Relaxed structures: Fm-3m Al(111) on Pna21 MgGeN2(100)

15 cells of Al(111) on 3 of MgGeN2(100), with [01-1] along [01-1]; the film is strained by +0.7% and −1.3% in the plane and +0.4% along its normal. The learned potential PET-MAD placed the film on the substrate, for up to three pairs of terminations. DFT then relaxed up to 6 Å on each side of the interface, with the rest of the substrate held and the rest of the film rigid, and the same atoms of each slab alone.

The interface (Al90Ge42Mg42N84), relaxed in r2SCAN+rVV10:
258
Lattice="5.1618 6.5931 0 -10.3235 6.5931 0 0 0 44.8" pbc="T T F"
N -4.67 5.69 6.525
N 0.492 5.69 6.525
N -4.67 12.284 6.525
Mg -7.842 5.778 6.621
Mg -2.68 5.778 6.621
Mg 2.481 5.778 6.621
N 0.689 2.592 6.819
N -4.472 9.185 6.819
N 0.689 9.185 6.819
Ge -2.739 2.523 7.048
Ge -7.901 9.116 7.048
Ge -2.739 9.116 7.048
N -1.87 4.041 7.382
Ge -5.145 4.23 7.409
Ge 0.016 4.23 7.409
N -7.032 10.634 7.382
N -1.87 10.634 7.382
Ge -5.145 10.823 7.409
Mg -0.004 0.777 7.464
Mg -5.166 7.371 7.464
Mg -0.004 7.371 7.464
N -7.243 7.531 7.613
N -2.082 7.531 7.613
N 3.08 7.531 7.613
N -4.688 4.229 9.278
N 0.474 4.229 9.278
N -4.688 10.822 9.278
Mg -2.581 4.145 9.406
Mg 2.58 4.145 9.406
Mg -2.581 10.738 9.406
N -9.638 7.295 9.488
N -4.476 7.295 9.488
N 0.685 7.295 9.488
Ge -7.796 7.402 9.452
Ge -2.635 7.402 9.452
Ge 2.527 7.402 9.452
Ge -5.18 5.75 10.219
Ge -0.018 5.75 10.219
N -7.041 5.895 10.161
N -1.88 5.895 10.161
N 3.282 5.895 10.161
Ge -5.18 12.343 10.219
Mg -0.001 2.481 10.273
Mg -5.163 9.074 10.273
Mg -0.001 9.074 10.273
N -2.099 2.346 10.359
N -7.26 8.939 10.359
N -2.099 8.939 10.359
N -4.673 5.648 12.015
N 0.488 5.648 12.015
N -4.673 12.241 12.015
Mg -7.743 5.781 12.098
Mg -2.581 5.781 12.098
Mg 2.58 5.781 12.098
Ge -2.621 2.467 12.16
N 0.681 2.59 12.235
Ge -7.783 9.06 12.16
Ge -2.621 9.06 12.16
N -4.48 9.183 12.235
N 0.681 9.183 12.235
N -1.899 4.004 12.895
N -7.061 10.597 12.895
N -1.899 10.597 12.895
Mg 0 0.812 13.032
Ge -5.202 4.126 12.97
Ge -0.04 4.126 12.97
Mg -5.162 7.405 13.032
Mg 0 7.405 13.032
Ge -5.202 10.72 12.97
N -7.254 7.538 13.115
N -2.093 7.538 13.115
N 3.069 7.539 13.115
Mg -2.581 4.109 14.843
Mg 2.58 4.109 14.843
N -4.673 4.242 14.76
N 0.488 4.242 14.76
Mg -2.581 10.702 14.843
N -4.673 10.835 14.76
Ge -7.783 7.423 14.905
Ge -2.621 7.423 14.905
Ge 2.541 7.423 14.905
N -9.642 7.3 14.98
N -4.48 7.3 14.98
N 0.681 7.3 14.98
N -7.061 5.886 15.64
N -1.899 5.886 15.64
N 3.262 5.886 15.64
Ge -5.202 5.763 15.715
Ge -0.04 5.763 15.715
Ge -5.202 12.356 15.715
Mg 0 2.484 15.777
Mg -5.162 9.077 15.777
Mg 0 9.077 15.777
N -2.093 2.351 15.86
N -7.254 8.944 15.86
N -2.093 8.944 15.86
N -4.673 5.648 17.505
N 0.488 5.648 17.505
N -4.673 12.241 17.505
Mg -7.743 5.781 17.588
Mg -2.581 5.781 17.588
Mg 2.58 5.781 17.588
Ge -2.621 2.467 17.65
N 0.681 2.59 17.725
Ge -7.783 9.06 17.65
Ge -2.621 9.06 17.65
N -4.48 9.183 17.725
N 0.681 9.183 17.725
N -1.899 4.004 18.385
N -7.061 10.597 18.385
N -1.899 10.597 18.385
Mg 0 0.812 18.522
Ge -5.202 4.126 18.46
Ge -0.04 4.126 18.46
Mg -5.162 7.405 18.522
Mg 0 7.405 18.522
Ge -5.202 10.72 18.46
N -7.254 7.538 18.605
N -2.093 7.538 18.605
N 3.069 7.539 18.605
N -4.673 4.241 20.245
N 0.495 4.236 20.24
N -4.681 10.833 20.25
Mg -2.585 4.096 20.32
Mg 2.585 4.103 20.33
Mg -2.592 10.7 20.325
Ge -7.778 7.429 20.404
Ge -2.626 7.425 20.399
Ge 2.546 7.434 20.395
N -9.636 7.309 20.469
N -4.484 7.299 20.48
N 0.686 7.304 20.463
N -7.058 5.879 21.121
N -1.896 5.872 21.1
N 3.269 5.888 21.105
Ge -5.202 5.755 21.204
Ge -0.04 5.756 21.172
Mg -0.023 9.08 21.243
Ge -5.2 12.362 21.188
Mg 0.018 2.494 21.294
Mg -5.165 9.081 21.295
N -2.074 2.361 21.365
N -7.268 8.953 21.386
N -2.114 8.957 21.358
N 0.498 5.621 22.944
N -4.666 5.622 22.994
Mg -2.577 5.712 23.041
Mg 2.577 5.755 23.031
N -4.677 12.242 22.969
Mg -7.748 5.737 23.059
Ge -2.622 2.416 23.155
Ge -7.795 9.007 23.193
Ge -2.619 8.994 23.168
N 0.69 9.154 23.164
N 0.671 2.575 23.277
N -4.479 9.154 23.258
Mg 0 7.38 23.934
N -1.866 10.547 23.931
N -7.044 10.583 23.913
Mg -0.064 0.786 24.031
N -1.876 3.941 23.975
Ge -5.095 4.089 24.012
Ge 0.045 4.161 24.045
Mg -5.201 7.374 24.029
N -2.073 7.445 23.988
Ge -5.108 10.74 24.029
N -7.301 7.466 24.078
N 2.99 7.483 24.081
Al 2.988 4.441 25.743
Al -2.307 6.966 25.762
Al -2.074 10.871 25.803
Al -2.089 4.285 25.853
Al -7.65 7.037 25.861
Al 2.507 7.185 25.856
Al 0.485 5.283 26.479
Al -4.625 11.336 26.504
Al -4.635 4.025 26.572
Al -4.966 6.627 26.852
Al -0.074 8.036 26.886
Al -0.187 0.66 26.962
Al 1.45 2.695 26.982
Al -3.436 8.904 27.019
Al -6.15 9.035 27.054
Al -2.657 2.524 27.964
Al -1.055 4.799 28.934
Al -3.742 5.297 29.049
Al -2.002 7.506 29.043
Al 1.738 4.43 29.105
Al -6.523 5.759 29.093
Al -9.253 6.164 29.099
Al -0.233 9.691 29.147
Al -0.068 2.239 29.188
Al 3.432 6.642 29.153
Al 0.762 7.032 29.17
Al -4.776 7.973 29.22
Al -7.577 8.37 29.228
Al -3.017 10.196 29.241
Al -5.831 10.635 29.198
Al -1.467 1.628 31.446
Al 0.253 3.826 31.446
Al -2.5 4.266 31.446
Al -5.252 4.705 31.446
Al -8.005 5.145 31.446
Al 1.974 6.024 31.446
Al -0.779 6.463 31.446
Al -3.532 6.903 31.446
Al -6.285 7.342 31.446
Al -9.038 7.782 31.446
Al 0.942 8.661 31.446
Al -1.811 9.101 31.446
Al -4.564 9.54 31.446
Al -7.317 9.98 31.446
Al -5.597 12.177 31.446
Al -0.205 0.603 33.752
Al 1.515 2.8 33.752
Al -1.238 3.24 33.752
Al -3.991 3.679 33.752
Al 3.236 4.998 33.752
Al 0.483 5.438 33.752
Al -2.27 5.877 33.752
Al -5.023 6.317 33.752
Al -7.776 6.756 33.752
Al 2.203 7.635 33.752
Al -0.55 8.075 33.752
Al -3.302 8.514 33.752
Al -6.056 8.954 33.752
Al -1.582 10.712 33.752
Al -4.335 11.152 33.752
Al 0.013 2.206 36.053
Al -2.74 2.645 36.053
Al 1.734 4.404 36.053
Al -1.019 4.843 36.053
Al -3.772 5.283 36.053
Al -6.525 5.722 36.053
Al -9.278 6.162 36.053
Al 3.454 6.601 36.053
Al 0.701 7.041 36.053
Al -2.052 7.48 36.053
Al -4.804 7.92 36.053
Al -7.557 8.36 36.053
Al -0.331 9.678 36.053
Al -3.084 10.118 36.053
Al -5.837 10.557 36.053
Al -1.49 1.613 38.376
Al 0.23 3.81 38.376
Al -2.523 4.25 38.376
Al -5.276 4.689 38.376
Al -8.028 5.129 38.376
Al 1.951 6.008 38.376
Al -0.802 6.447 38.376
Al -3.555 6.887 38.376
Al -6.308 7.327 38.376
Al -9.061 7.766 38.376
Al 0.919 8.645 38.376
Al -1.834 9.085 38.376
Al -4.587 9.524 38.376
Al -7.34 9.964 38.376
Al -5.62 12.162 38.376

The strained slab of Fm-3m Al(111) alone (Al90), relaxed in r2SCAN+rVV10:
90
Lattice="5.1618 6.5931 0 -10.3235 6.5931 0 0 0 25.6" pbc="T T F"
Al -0.227 0.645 6.968
Al 1.494 2.842 6.968
Al -1.259 3.282 6.968
Al -4.012 3.721 6.968
Al 3.215 5.04 6.968
Al 0.462 5.48 6.968
Al -2.291 5.919 6.968
Al -5.044 6.359 6.968
Al -7.797 6.798 6.968
Al 2.182 7.677 6.968
Al -0.571 8.117 6.968
Al -3.324 8.556 6.968
Al -6.077 8.996 6.968
Al -1.603 10.754 6.968
Al -4.356 11.194 6.968
Al -0.005 2.262 9.347
Al -2.758 2.701 9.347
Al 1.715 4.46 9.347
Al -1.038 4.899 9.347
Al -3.791 5.339 9.347
Al -6.544 5.778 9.347
Al -9.297 6.218 9.347
Al 3.436 6.657 9.347
Al 0.683 7.097 9.347
Al -2.07 7.536 9.347
Al -4.823 7.976 9.347
Al -7.576 8.415 9.347
Al -0.35 9.734 9.347
Al -3.102 10.174 9.347
Al -5.855 10.613 9.347
Al -1.489 1.667 11.647
Al 0.231 3.864 11.647
Al -2.522 4.304 11.647
Al -5.275 4.744 11.647
Al -8.028 5.183 11.647
Al 1.952 6.062 11.647
Al -0.801 6.502 11.647
Al -3.554 6.941 11.647
Al -6.307 7.381 11.647
Al -9.06 7.82 11.647
Al 0.919 8.699 11.647
Al -1.834 9.139 11.647
Al -4.587 9.578 11.647
Al -7.339 10.018 11.647
Al -5.619 12.216 11.647
Al -0.228 0.641 13.954
Al 1.493 2.839 13.954
Al -1.26 3.278 13.954
Al -4.013 3.718 13.954
Al 3.213 5.037 13.954
Al 0.461 5.476 13.954
Al -2.292 5.916 13.954
Al -5.045 6.355 13.954
Al -7.798 6.795 13.954
Al 2.181 7.674 13.954
Al -0.572 8.113 13.954
Al -3.325 8.553 13.954
Al -6.078 8.992 13.954
Al -1.604 10.751 13.954
Al -4.357 11.19 13.954
Al -0.009 2.244 16.255
Al -2.762 2.684 16.255
Al 1.711 4.442 16.255
Al -1.042 4.881 16.255
Al -3.794 5.321 16.255
Al -6.547 5.761 16.255
Al -9.3 6.2 16.255
Al 3.432 6.64 16.255
Al 0.679 7.079 16.255
Al -2.074 7.519 16.255
Al -4.827 7.958 16.255
Al -7.58 8.398 16.255
Al -0.353 9.716 16.255
Al -3.106 10.156 16.255
Al -5.859 10.596 16.255
Al -1.513 1.651 18.577
Al 0.208 3.849 18.577
Al -2.545 4.288 18.577
Al -5.298 4.728 18.577
Al -8.051 5.167 18.577
Al 1.929 6.046 18.577
Al -0.824 6.486 18.577
Al -3.577 6.925 18.577
Al -6.33 7.365 18.577
Al -9.083 7.804 18.577
Al 0.896 8.684 18.577
Al -1.857 9.123 18.577
Al -4.61 9.563 18.577
Al -7.363 10.002 18.577
Al -5.642 12.2 18.577
